Relaxed surfaces of Al3Hf15Bi6Cs2 (P-3m1)

Miller indices refer to the conventional cell with roughly a = 6.1 Å, c = 20.2 Å. A slab's termination, or an adsorbate's site, needn't be the most stable one. Unless it was free, the lattice is the bulk crystal's, which may come from another functional.

A (10-12) slab (15 Al, 30 Bi, 10 Cs and 75 Hf atoms), relaxed in r2SCAN+rVV10 with the first 37 atoms held:
130
Lattice="6.1553 0 0 0 23.0342 0 0 0 41.1135" pbc="T T F"
Bi 3.078 7.785 17.641
Hf 0 7.924 17.742
Bi 0 4.908 18.143
Hf 1.512 10.606 18.094
Hf 4.643 10.606 18.094
Al 0 13.165 18.445
Hf 3.078 13.165 18.445
Bi 0 21.422 18.748
Hf 1.512 15.724 18.796
Hf 4.643 15.724 18.796
Hf 0 18.406 19.149
Bi 3.078 18.545 19.25
Bi 3.078 4.052 19.701
Hf 1.517 6.708 20.071
Hf 4.639 6.708 20.071
Al 0 9.283 20.427
Hf 3.078 9.351 20.498
Cs 0 1.937 20.601
Hf 1.539 11.931 20.808
Hf 4.616 11.931 20.808
Cs 3.078 21.926 21.015
Hf 0 14.512 21.118
Al 3.078 14.58 21.189
Hf 1.561 17.155 21.545
Hf 4.594 17.155 21.545
Bi 0 19.811 21.915
Bi 0 5.317 22.366
Hf 3.078 5.457 22.467
Hf 1.565 8.139 22.82
Hf 4.59 8.139 22.82
Bi 3.078 2.441 22.869
Hf 0 10.698 23.171
Al 3.078 10.698 23.171
Hf 1.565 13.257 23.522
Hf 4.59 13.257 23.522
Bi 3.078 18.955 23.473
Hf 3.078 15.939 23.874
Bi 3.078 12.88 8.107
Hf 0 12.858 8.36
Bi 0 9.896 8.627
Hf 1.475 15.509 8.8
Hf 4.68 15.509 8.8
Al 0 18.054 9.091
Hf 3.078 18.086 9.11
Bi 3.078 0.17 9.201
Hf 1.508 20.554 9.478
Hf 4.647 20.554 9.478
Hf 0 0.19 9.664
Bi 3.078 9.073 10.089
Hf 1.499 11.678 10.614
Hf 4.656 11.678 10.614
Al 0 14.227 10.992
Cs 3.078 3.635 11.094
Cs 0 6.952 11.074
Hf 3.078 14.284 11.079
Hf 1.557 16.85 11.428
Hf 4.598 16.85 11.428
Hf 0 19.44 11.75
Al 3.078 19.507 11.748
Hf 1.569 22.087 12.009
Hf 4.586 22.087 12.009
Bi 0 1.735 12.109
Bi 0 10.253 12.895
Hf 3.078 10.38 12.988
Bi 3.078 7.353 13.377
Hf 1.561 13.055 13.384
Hf 4.595 13.055 13.384
Hf 0 15.649 13.791
Al 3.078 15.626 13.753
Bi 3.078 0.882 13.883
Hf 1.57 18.211 14.132
Hf 4.585 18.211 14.132
Hf 3.078 20.949 14.413
Bi 0 21.037 14.498
Bi 0 6.529 14.934
Hf 1.562 9.16 15.328
Hf 4.593 9.16 15.328
Al 3.078 11.732 15.693
Cs 3.078 4.395 15.847
Hf 0 11.804 15.766
Cs 0 1.372 16.115
Hf 1.54 14.39 16.093
Hf 4.616 14.39 16.093
Hf 3.078 16.981 16.415
Al 0 17.062 16.486
Hf 1.521 19.65 16.819
Hf 4.635 19.65 16.819
Bi 3.078 22.303 17.207
Bi 0 16.086 23.988
Bi 0 1.553 24.431
Hf 1.553 4.227 24.786
Hf 4.602 4.227 24.786
Al 3.078 6.809 25.129
Hf 0 6.871 25.18
Hf 1.535 9.471 25.493
Hf 4.62 9.471 25.493
Cs 3.078 22.51 25.715
Hf 3.078 12.053 25.832
Al 0 12.121 25.923
Cs 0 19.508 25.874
Hf 1.511 14.677 26.28
Hf 4.645 14.677 26.28
Bi 3.078 17.31 26.705
Hf 0 2.936 27.154
Bi 3.078 2.894 27.164
Hf 1.522 5.686 27.505
Hf 4.634 5.686 27.505
Hf 3.078 8.228 27.814
Al 0 8.232 27.852
Hf 1.486 10.812 28.199
Hf 4.67 10.812 28.199
Bi 0 16.475 28.218
Bi 0 22.966 28.203
Hf 0 13.467 28.649
Bi 3.078 13.572 28.737
Hf 1.51 1.995 29.628
Hf 4.646 1.995 29.628
Al 0 4.448 29.761
Hf 3.078 4.476 29.974
Hf 1.526 7.076 30.128
Hf 4.629 7.076 30.128
Hf 0 9.556 30.469
Al 3.078 9.599 30.53
Cs 3.078 16.973 30.641
Hf 1.556 12.09 30.997
Hf 4.599 12.09 30.997
Bi 0 14.546 31.94
Bi 3.078 2.148 32.093
Bi 3.078 13.819 32.916
Cs 0 4.086 33.494
